Relaxed crystal structures

Lu3C2 (P-3m1), relaxed in r2SCAN+D4:
{"group": "P-3m1", "cell": {"a": 3.524, "c": 8.502}, "sites": [["Lu", "1a", 0, 0, 0], ["Lu", "2d", "1/3", "2/3", 0.3082], ["C", "2d", "1/3", "2/3", 0.8216]]}

Hf2CCl2 (P-3m1), relaxed in r2SCAN+D4:
{"group": "P-3m1", "cell": {"a": 3.388, "c": 9.044}, "sites": [["C", "1a", 0, 0, 0], ["Hf", "2d", "1/3", "2/3", 0.1285], ["Cl", "2d", "1/3", "2/3", 0.6749]]}

Zr2CBr2 (P-3m1), relaxed in r2SCAN+D4:
{"group": "P-3m1", "cell": {"a": 3.499, "c": 9.584}, "sites": [["C", "1a", 0, 0, 0], ["Zr", "2d", "1/3", "2/3", 0.1226], ["Br", "2d", "1/3", "2/3", 0.6751]]}

Zr2CI2 (P-3m1), relaxed in r2SCAN+D4:
{"group": "P-3m1", "cell": {"a": 3.629, "c": 10.193}, "sites": [["C", "1a", 0, 0, 0], ["Zr", "2d", "1/3", "2/3", 0.1122], ["I", "2d", "1/3", "2/3", 0.6797]]}

Hf2CI2 (P-3m1), relaxed in r2SCAN+D4:
{"group": "P-3m1", "cell": {"a": 3.591, "c": 10.11}, "sites": [["C", "1a", 0, 0, 0], ["Hf", "2d", "1/3", "2/3", 0.11], ["I", "2d", "1/3", "2/3", 0.6814]]}

Ta2CSe2 (P-3m1), relaxed in r2SCAN+D4:
{"group": "P-3m1", "cell": {"a": 3.324, "c": 9.126}, "sites": [["C", "1a", 0, 0, 0], ["Ta", "2d", "1/3", "2/3", 0.1258], ["Se", "2d", "1/3", "2/3", 0.6801]]}

Ti2CBr2 (P-3m1), relaxed in r2SCAN+D4:
{"group": "P-3m1", "cell": {"a": 3.309, "c": 9.138}, "sites": [["C", "1a", 0, 0, 0], ["Ti", "2d", "1/3", "2/3", 0.1159], ["Br", "2d", "1/3", "2/3", 0.6855]]}

Hf2CBr2 (P-3m1), relaxed in r2SCAN+D4:
{"group": "P-3m1", "cell": {"a": 3.458, "c": 9.52}, "sites": [["C", "1a", 0, 0, 0], ["Hf", "2d", "1/3", "2/3", 0.1201], ["Br", "2d", "1/3", "2/3", 0.677]]}

Zr2CI2 (R-3m), relaxed in r2SCAN+D4:
{"group": "R-3m", "cell": {"a": 3.63, "c": 30.751}, "sites": [["C", "3a", 0, 0, 0], ["Zr", "6c", 0, 0, 0.3705], ["I", "6c", 0, 0, 0.2272]]}

Zr2CI2 (P3m1), relaxed in r2SCAN+D4:
{"group": "P3m1", "cell": {"a": 3.612, "c": 10.26}, "sites": [["C", "1a", 0, 0, 0], ["Zr", "1b", "1/3", "2/3", 0.123], ["Zr", "1c", "2/3", "1/3", 0.8965], ["I", "1a", 0, 0, 0.3293], ["I", "1b", "1/3", "2/3", 0.6887]]}
